Relaxed surfaces of MnCo3Ge2 (Pmma)

Miller indices refer to the conventional cell with roughly a = 5.2 Å, b = 4.0 Å, c = 7.0 Å. A slab's termination, or an adsorbate's site, needn't be the most stable one. Unless it was free, the lattice is the bulk crystal's, which may come from another functional.

A (100) slab (18 Co, 12 Ge and 6 Mn atoms, net moment 21.4 μB), relaxed in r2SCAN with the first 14 atoms held:
36
Lattice="4.0582 0 0 0 6.94 0 0 0 29.6701" pbc="T T F"
Mn 0 0 12.27
Co 2.029 3.47 12.27
Co 2.029 1.121 13.553
Ge 0 2.357 13.553
Co 0 4.654 13.553
Ge 2.029 5.707 13.553
Mn 0 0 14.835
Co 2.029 3.47 14.835
Ge 2.029 1.233 16.118
Co 0 2.286 16.118
Ge 0 4.583 16.118
Co 2.029 5.819 16.118
Mn 0 0 17.4
Co 2.029 3.47 17.4
Mn 0 6.837 7.134
Ge 2.029 5.422 8.048
Co 2.029 0.877 8.426
Ge 0 2.274 8.366
Co 0 4.583 8.805
Co 2.029 3.242 9.595
Mn 0 6.901 9.685
Co 2.029 5.679 10.47
Co 0 2.245 10.922
Ge 2.029 1.111 11.003
Ge 0 4.57 11.153
Ge 0 2.371 18.52
Ge 2.029 5.765 18.54
Co 2.029 1.145 19.069
Co 0 4.712 19.08
Co 2.029 3.491 19.834
Mn 0 0.061 20.172
Co 0 2.435 20.858
Co 2.029 5.779 20.888
Ge 2.029 1.168 21.505
Ge 0 4.765 21.628
Co 2.029 3.499 22.062

A (100) slab (18 Co, 12 Ge and 6 Mn atoms, net moment 21.8 μB), relaxed in r2SCAN with the first 12 atoms held:
36
Lattice="4.0582 0 0 0 6.94 0 0 0 28.3876" pbc="T T F"
Ge 2.029 1.233 12.27
Co 0 2.286 12.27
Ge 0 4.583 12.27
Co 2.029 5.819 12.27
Mn 0 0 13.553
Co 2.029 3.47 13.553
Co 2.029 1.121 14.835
Ge 0 2.357 14.835
Co 0 4.654 14.835
Ge 2.029 5.707 14.835
Mn 0 0 16.118
Co 2.029 3.47 16.118
Ge 2.029 1.233 6.946
Ge 0 4.697 6.93
Co 0 2.422 7.545
Co 2.029 5.773 7.552
Mn 0 0.065 8.188
Co 2.029 3.488 8.356
Co 2.029 1.147 9.388
Co 0 4.7 9.398
Ge 0 2.386 9.863
Ge 2.029 5.751 9.862
Mn 0 0.011 10.92
Co 2.029 3.49 10.935
Ge 0 4.591 17.295
Ge 2.029 1.07 17.401
Co 0 2.234 17.456
Co 2.029 5.686 18
Co 2.029 3.255 18.578
Mn 0 6.919 18.756
Co 0 4.583 19.715
Co 2.029 0.898 20.029
Ge 0 2.23 20.198
Ge 2.029 5.555 20.426
Co 2.029 3.272 20.884
Mn 0 6.851 21.358

A (101) slab (18 Co, 12 Ge and 6 Mn atoms, net moment 23.7 μB), relaxed in r2SCAN with the first 12 atoms held:
36
Lattice="4.0582 0 0 0 8.6303 0 0 0 25.2904" pbc="T T F"
Ge 0 2.658 11.265
Co 2.029 6.967 11.27
Mn 0 0 11.635
Co 2.029 4.315 11.635
Co 2.029 1.664 12
Ge 0 5.973 12.005
Co 0 4.125 13.37
Ge 2.029 8.401 13.399
Mn 0 1.525 13.698
Co 2.029 5.84 13.698
Ge 2.029 3.278 13.996
Co 0 7.555 14.025
Ge 0 8.354 7.212
Mn 0 5.599 7.312
Ge 0 2.758 7.487
Co 2.029 3.969 7.51
Co 2.029 1.242 7.581
Co 2.029 7.223 7.81
Co 0 1.17 9.285
Ge 2.029 5.411 9.347
Co 0 4.223 9.482
Mn 0 7.069 9.539
Co 2.029 2.696 9.682
Ge 2.029 0.201 9.867
Ge 0 5.594 15.291
Co 2.029 1.635 15.66
Co 2.029 7.32 15.687
Mn 0 3.082 15.872
Ge 0 0.278 16.045
Co 2.029 4.756 16.41
Co 0 6.895 17.275
Co 2.029 0.131 17.616
Co 0 1.641 17.936
Ge 2.029 2.796 17.881
Mn 0 4.557 18.134
Ge 2.029 6.441 18.315

A (211) slab (36 Co, 24 Ge and 12 Mn atoms, net moment 41.2 μB), relaxed in r2SCAN with the first 24 atoms held:
72
Lattice="8.0395 0 0 -4.0971 8.6838 0 0 0 25.3631" pbc="T T F"
Co 1.973 0.173 11.294
Co 6.048 0.199 11.313
Ge -0.014 4.544 11.315
Ge 3.902 4.495 11.279
Co 1.971 2.827 11.647
Mn 5.991 2.827 11.647
Co -0.077 7.168 11.647
Mn 3.942 7.168 11.647
Ge 3.956 1.109 11.979
Ge 0.04 1.158 12.014
Co -2.105 5.454 11.981
Co 1.969 5.48 12
Ge 1.854 7.322 13.349
Co -0.075 3 13.363
Co 3.999 3.026 13.382
Ge -2.062 7.371 13.384
Co 1.971 1.311 13.716
Mn 5.991 1.311 13.716
Co -0.077 5.653 13.716
Mn 3.942 5.653 13.716
Ge 1.908 3.936 14.048
Ge 6.031 3.984 14.084
Co -0.079 8.306 14.069
Co 3.886 8.28 14.051
Ge 3.913 7.521 7.026
Ge -0.022 7.598 7.223
Mn -0.18 1.544 7.293
Ge -0.026 4.249 7.332
Mn -2.096 6.006 7.345
Co 1.97 2.96 7.49
Co 5.897 3.154 7.456
Co 1.982 0.064 7.626
Co 1.939 5.819 7.55
Co 4.016 1.421 7.685
Ge 3.868 4.25 7.744
Co 2.011 8.395 7.98
Co -0.096 5.894 9.124
Co 3.969 6.187 9.169
Ge 6.02 1.65 9.293
Ge 1.974 1.64 9.415
Co -0.028 3.032 9.435
Mn 8.024 0.016 9.547
Co 2.049 4.448 9.629
Mn 5.916 4.447 9.55
Co -0.079 8.633 9.62
Co 4.015 2.702 9.845
Ge -1.994 7.023 9.917
Ge 1.853 6.949 9.985
Ge 0.041 1.531 15.378
Ge 3.888 1.457 15.446
Co -2.121 5.778 15.518
Co -0.155 4.031 15.734
Co -2.124 8.531 15.743
Mn 4.017 4.033 15.813
Mn 1.91 8.464 15.816
Co 1.922 5.448 15.928
Ge -0.08 6.839 15.948
Ge 3.913 6.83 16.07
Co 5.964 2.293 16.194
Co 1.99 2.586 16.239
Co 7.923 0.084 17.383
Ge -1.974 4.23 17.619
Co -2.122 7.059 17.678
Co -0.088 8.415 17.738
Co -0.046 2.661 17.813
Co 4.036 5.326 17.907
Co -0.076 5.519 17.873
Mn 3.989 2.474 18.018
Ge 1.919 4.231 18.031
Ge 1.916 0.881 18.14
Mn 2.074 6.935 18.07
Ge 6.021 0.959 18.337

A (201) slab (30 Co, 20 Ge and 10 Mn atoms, net moment 34.2 μB), relaxed in r2SCAN with the first 22 atoms held:
60
Lattice="4.0582 0 0 0 14.7978 0 0 0 26.3097" pbc="T T F"
Ge 0 10.944 11.135
Co 0 3.478 11.159
Ge 2.029 2.49 11.525
Co 2.029 9.784 11.563
Co 2.029 5.033 11.952
Co 2.029 12.432 11.952
Co 2.029 0.283 12.34
Ge 2.029 7.576 12.379
Co 0 6.589 12.744
Ge 0 13.921 12.769
Mn 0 1.778 13.155
Mn 0 9.177 13.155
Ge 0 4.434 13.541
Co 0 11.766 13.565
Ge 2.029 10.778 13.93
Co 2.029 3.274 13.969
Co 2.029 5.923 14.358
Co 2.029 13.321 14.358
Co 2.029 8.571 14.746
Ge 2.029 1.067 14.785
Co 0 0.079 15.15
Ge 0 7.411 15.175
Ge 2.029 5.829 7.334
Co 2.029 3.462 7.515
Ge 0 12.07 7.789
Co 2.029 13.308 7.951
Mn 0 7.498 8.118
Mn 0 0.013 8.183
Co 0 5.013 8.276
Ge 0 2.606 8.479
Co 2.029 1.407 9.033
Ge 2.029 9 8.991
Co 0 10.081 8.962
Co 2.029 6.661 9.619
Co 2.029 11.451 9.553
Co 2.029 4.116 9.682
Co 0 13.007 10.047
Ge 2.029 14.15 10.134
Ge 0 5.716 10.515
Mn 0 0.94 10.654
Mn 0 8.281 10.695
Mn 0 2.693 15.64
Mn 0 10.034 15.639
Ge 0 12.631 15.765
Ge 2.029 4.28 16.167
Co 0 5.425 16.544
Co 2.029 6.901 16.587
Co 2.029 14.34 16.734
Co 2.029 11.706 16.779
Co 2.029 2.146 17.166
Ge 2.029 9.381 17.346
Co 0 8.063 17.527
Ge 0 0.871 17.606
Co 0 13.374 17.931
Mn 0 3.472 18.211
Mn 0 10.923 18.199
Co 2.029 5.008 18.346
Ge 2.029 12.959 18.825
Co 2.029 7.455 18.884
Ge 0 6.046 18.979
